Relaxed structures from a DFT study of the gas-phase reaction Al(CH3CH(CH3)O)(CH3)2 + Si(NH2)4 → Al(NHSi(NH2)3)(CH3)2 + CH3CH(CH3)OH; second reactant: a molecular model of an amino group, surface modeled: silicon nitride

They can include metastable forms and fragments. Learned potentials proposed many of the starting structures.

A free molecule (1 Al, 2 C, 13 H, 4 N and 1 Si atoms, singlet), relaxed in ωB97X-D3(BJ):
21
pbc="F F F"
Al 0.724 0.813 -0.486
C 2.585 0.259 -0.814
H 2.809 0.154 -1.891
H 2.833 -0.704 -0.331
H 3.303 0.999 -0.417
C -0.013 2.3 -1.542
H -1.107 2.399 -1.427
H 0.197 2.193 -2.621
H 0.422 3.268 -1.234
N 0.066 0.584 1.244
H 0.23 1.044 2.122
Si -0.861 -0.789 1.005
N -0.465 -0.821 -0.778
H -0.01 -1.667 -1.102
H -1.266 -0.654 -1.376
N -2.526 -0.627 1.329
H -3.184 -1.388 1.315
H -2.961 0.279 1.378
N -0.437 -2.344 1.602
H -0.868 -2.66 2.458
H 0.528 -2.64 1.565
